Relaxed point defects in Cd3MgS4 (P-43m)

Each is one defect in a periodic cell, named by the atoms that it adds and removes. Nearby atoms may have rearranged, and its site needn't be the most stable one. Unless it was free, the lattice is the bulk crystal's, which may come from another functional.

One S vacancy (Cd18Mg6S23, charge -2), relaxed in r2SCAN:
47
Lattice="-6.1029 -6.1029 6.1029 -6.1029 6.1029 6.1029 -6.1029 0 -12.2059" pbc="T T T"
S -7.822 -1.56 -10.411
Mg -9.18 -3.07 -8.938
S -10.652 -1.736 -7.604
S -7.981 1.484 -7.612
Cd -9.219 3.127 -6.096
S -7.778 -1.566 -4.492
S -10.561 1.71 -4.443
Mg -9.288 -2.996 -3.193
Mg -15.045 -3.07 -3.103
Cd -3.075 0.085 -3.143
Cd -6.195 -2.812 -2.975
Cd -9.117 0.023 -3.012
Cd -12.18 3.125 -3.049
Mg -9.145 3.127 -3.036
Cd -11.741 -4.591 -2.494
S -13.711 1.455 -1.883
S -10.632 -1.576 -1.743
S -7.752 -4.333 -1.638
S -4.422 -1.502 -1.603
S -7.712 1.711 -1.622
S -10.539 4.503 -1.623
Cd -9.149 -2.812 -0.13
Cd -9.197 3.059 0.014
Cd -14.669 1.691 0.452
S -10.551 -4.374 1.515
S -13.874 -1.597 1.63
S -7.772 -1.492 1.627
S -4.471 1.703 1.618
S -7.75 4.494 1.635
S -10.629 1.759 1.714
Cd -15.422 0.307 2.805
Cd -12.229 -3.055 2.944
Mg -9.183 -2.964 2.961
Cd -6.126 -2.895 3.054
Cd -9.196 0.104 3.074
Mg -9.176 3.148 3.092
Cd -6.055 3.115 3.052
Cd -3.402 -0.039 3.171
S -7.803 -4.386 4.374
S -10.633 -1.593 4.38
S -7.754 1.744 4.487
Cd -9.19 -2.937 6.048
Cd -9.129 3.176 6.181
S -7.661 -1.72 7.602
S -10.585 1.748 7.736
Cd -9.074 -0.038 8.785
S -10.455 -1.579 10.448

One Mg vacancy (Cd18Mg5S24, charge -2), loosely relaxed in r2SCAN:
47
Lattice="-6.1029 -6.1029 6.1029 -6.1029 6.1029 6.1029 -6.1029 0 -12.2059" pbc="T T T"
S -7.76 -1.664 -10.505
Cd -9.128 0.007 -9.053
Mg -9.151 -3.05 -9.032
S -7.651 1.666 -7.753
S -10.556 -1.638 -7.657
Cd -9.104 3.007 -6.086
Cd -9.152 -3.058 -5.768
S -10.729 -4.645 -4.622
S -7.578 -1.46 -4.627
S -13.76 -1.644 -4.462
S -10.538 1.604 -4.441
Cd -6.434 -3.054 -3.052
Mg -15.142 -3.048 -3.058
Cd -11.873 -3.048 -3.053
Cd -9.15 -0.26 -3.05
Cd -3.153 0.002 -3.08
Cd -6.122 3.004 -3.11
Mg -9.153 3.053 -3.053
Cd -15.155 0.003 -3.031
Cd -12.184 2.999 -3.001
S -16.614 -1.668 -1.663
S -7.763 1.604 -1.667
S -10.542 4.485 -1.664
S -4.548 -1.643 -1.647
S -10.725 -1.461 -1.48
S -13.851 1.657 -1.547
Cd -9.153 -3.053 -0.336
Cd -9.202 3.004 -0.021
S -10.56 -4.445 1.542
S -7.75 -1.637 1.553
S -10.655 1.664 1.648
S -13.87 -1.616 1.662
S -4.402 1.661 1.655
S -7.795 4.433 1.659
Mg -9.156 -3.05 2.926
Cd -9.177 0.007 2.949
Cd -6.102 -2.951 3.05
Cd -15.258 0.248 3.053
Mg -9.267 3.055 3.055
Cd -6.102 3.05 3.05
S -7.765 -4.444 4.393
S -10.547 -1.664 4.399
S -7.801 1.663 4.446
S -13.684 1.458 4.625
Cd -9.1 -3.002 6.077
Cd -9.208 3.104 6.125
S -10.543 1.661 7.808

One Cd vacancy (Cd17Mg6S24, charge -2), relaxed in r2SCAN:
47
Lattice="-6.1029 -6.1029 6.1029 -6.1029 6.1029 6.1029 -6.1029 0 -12.2059" pbc="T T T"
Mg -9.168 -3.065 -9.137
Cd -9.162 0.007 -8.971
S -10.563 -1.719 -7.665
S -7.662 1.513 -7.667
Cd -9.154 -3.278 -6.06
Cd -9.147 2.824 -6.146
S -10.644 -4.586 -4.541
S -7.898 -1.691 -4.418
S -10.57 1.591 -4.39
Mg -14.838 -3.068 -3.07
Cd -6.235 -3.047 -3.054
Cd -3.051 0.019 -3.053
Mg -9.135 3.041 -3.07
Cd -12.204 3.061 -3.054
Mg -9.57 -3.065 -3.034
Cd -9.173 -0.037 -2.866
S -7.86 -4.446 -1.672
S -16.508 -1.692 -1.685
S -4.496 -1.632 -1.667
S -13.835 1.59 -1.714
S -10.526 4.477 -1.675
S -7.685 1.689 -1.62
S -10.62 -1.544 -1.496
Cd -9.115 -2.887 -0.028
Cd -9.14 3.103 -0.009
S -10.503 -4.441 1.602
S -13.845 -1.716 1.561
S -10.572 1.694 1.643
S -7.688 -1.6 1.709
S -1.677 -1.628 1.672
S -4.341 1.656 1.671
S -7.707 4.471 1.666
Cd -15.246 0.01 2.866
Cd -12.196 -3.061 2.954
Cd -6.109 -3.066 3.146
Mg -9.152 -3.026 3.051
Cd -9.152 0.046 3.051
Mg -9.153 3.084 3.05
Cd -5.966 3.056 3.051
S -10.616 -1.599 4.394
S -7.803 -4.443 4.5
S -7.732 1.695 4.457
Cd -9.186 -2.888 6.13
Cd -9.166 3.101 6.109
S -7.679 -1.548 7.6
S -10.618 1.685 7.722
Cd -9.127 -0.04 8.969

One interstitial S atom (Cd18Mg6S25, charge -2), relaxed in r2SCAN:
49
Lattice="-6.1029 -6.1029 6.1029 -6.1029 6.1029 6.1029 -6.1029 0 -12.2059" pbc="T T T"
S -7.81 1.575 -7.782
S -10.511 -1.723 -7.661
Cd -9.183 2.882 -6.098
Cd -8.99 -3.229 -6.025
S -10.672 1.632 -4.45
S -10.819 -4.4 -4.41
S -7.872 -1.388 -4.369
Cd -12.209 3.238 -3.188
Mg -9.113 -3.131 -3.107
Mg -9.158 2.995 -3.057
Cd -12.255 -3.002 -2.987
Cd -3.075 -0.009 -2.982
Cd -6.108 2.87 -3.015
Cd -9.308 0.01 -2.926
S -13.782 1.646 -1.984
S -10.474 4.556 -1.751
S -4.578 -1.689 -1.749
S -16.614 -1.605 -1.609
S -10.653 -1.643 -1.552
S -7.777 1.615 -1.546
S -7.794 -4.386 -1.413
Cd -9.177 -2.972 0.05
Cd -9.066 3.204 -0.016
S -13.526 1.303 1.285
S -1.762 -1.522 1.54
S -13.77 -1.973 1.573
S -10.245 1.619 1.585
S -10.528 -4.502 1.68
S -7.687 -1.644 1.745
S -4.575 1.663 1.681
S -7.672 4.563 1.709
Cd -12.308 2.883 2.842
Cd -15.076 0.062 2.851
Mg -3.077 -3.031 2.981
Mg -9.153 -3.059 3.079
Cd -9.032 0.021 3.125
Cd -3.175 -0.013 3.07
Mg -3.076 3.05 3.054
Mg -9.113 3.077 3.056
Cd -6.108 -3.068 3.186
Cd -6.11 3.136 3.167
S -10.59 -1.642 4.443
S -7.784 -4.481 4.55
S -7.729 1.719 4.592
Cd -9.262 -3.057 6.118
Cd -9.32 3.129 6.081
S -7.812 -1.662 7.696
S -10.689 1.674 7.707
Cd -9.186 0.024 9.012

S in place of one Cd atom (Cd17Mg6S25, charge +4), relaxed in r2SCAN:
48
Lattice="-6.1029 -6.1029 6.1029 -6.1029 6.1029 6.1029 -6.1029 0 -12.2059" pbc="T T T"
S -7.268 1.944 -7.946
Cd -8.962 -2.508 -6.388
Cd -9.312 3.578 -5.833
S -10.514 1.73 -4.548
S -7.716 -1.7 -4.441
S -4.573 1.541 -4.378
S -11.078 -4.187 -4.22
S -13.362 -1.803 -4.196
Cd -8.84 0.215 -3.425
Mg -9.202 -3.025 -3.091
Cd -3.037 -0.093 -3.06
Cd -12.199 3.033 -3.063
Mg -15.216 -2.981 -3.016
S -12.208 -3.002 -3.035
Mg -9.174 3.047 -2.911
Cd -6.087 3.023 -2.884
Cd -15.615 0.249 -2.654
S -11.027 -1.82 -1.875
S -7.8 -4.328 -1.641
S -4.424 -1.699 -1.592
S -7.756 1.544 -1.594
S -13.89 1.738 -1.571
S -10.674 4.372 -1.471
Cd -9.224 2.871 0.08
Cd -9.167 -3.341 0.161
S -7.821 -1.682 1.531
S -7.77 4.388 1.584
S -10.636 1.502 1.683
S -4.39 1.781 1.655
S -13.825 -1.499 1.886
Cd -3.134 -0.129 2.504
Cd -6.113 -3.038 2.874
Mg -9.152 -3.103 3.045
Cd -6.206 3.014 3.026
Cd -9.16 -0.086 3.058
Cd -12.099 3.021 3.086
Mg -9.153 2.952 3.051
Cd -15.12 -0.168 3.64
S -4.462 -1.475 4.223
S -7.618 -4.547 4.366
S -7.676 1.504 4.43
S -4.503 4.417 4.459
S -10.498 -1.7 4.564
Cd -9.15 -3.359 5.93
Cd -9.074 2.901 6.022
S -7.617 4.395 7.572
S -10.554 1.575 7.695
Mg -9.125 3.072 9.005

S in place of one Cd atom (Cd17Mg6S25, charge +2), relaxed in r2SCAN:
48
Lattice="-6.1029 -6.1029 6.1029 -6.1029 6.1029 6.1029 -6.1029 0 -12.2059" pbc="T T T"
Cd -9.171 -0.002 -9.025
S -10.518 4.376 -7.751
S -7.88 1.465 -7.482
Cd -9.21 -2.649 -6.159
Cd -9.288 2.897 -6.008
S -7.612 -1.573 -4.51
S -10.764 1.632 -4.358
S -10.601 -4.235 -4.323
S -13.033 -1.968 -4.081
Cd -9.065 0.095 -3.287
Cd -3.095 -0.029 -3.196
Mg -8.865 -3.024 -3.095
S -11.845 -3.107 -2.963
Mg -9.277 3.068 -3.012
Cd -12.307 3.158 -2.954
Mg -14.996 -3.086 -2.933
Cd -15.686 0.279 -2.595
S -10.568 -1.752 -1.841
S -7.608 -4.464 -1.651
S -7.76 1.624 -1.712
S -4.397 -1.638 -1.65
S -13.992 1.788 -1.501
S -10.621 4.492 -1.528
Cd -9.134 -3.245 -0.027
Cd -9.131 2.993 -0.012
S -10.667 -4.493 1.546
S -7.819 -1.638 1.492
S -14.011 -1.602 1.632
S -10.523 1.584 1.619
S -7.721 4.463 1.554
S -1.668 -1.576 1.659
S -4.345 1.726 1.746
Mg -9.218 -3.05 2.921
Cd -12.292 -3.002 2.932
Cd -6.185 -3.042 2.884
Mg -3.139 -2.955 3.014
Mg -9.084 3.034 3.023
Cd -12.042 3.057 3.015
Cd -6.092 3.115 2.988
Cd -9.1 -0.017 3.063
Cd -15.185 -0.053 3.294
S -7.782 -4.501 4.323
S -10.612 -1.673 4.397
S -4.672 -1.59 4.399
S -7.665 1.63 4.436
Cd -9.532 -3.477 5.814
Cd -9.045 3.05 6.079
S -10.564 1.636 7.711
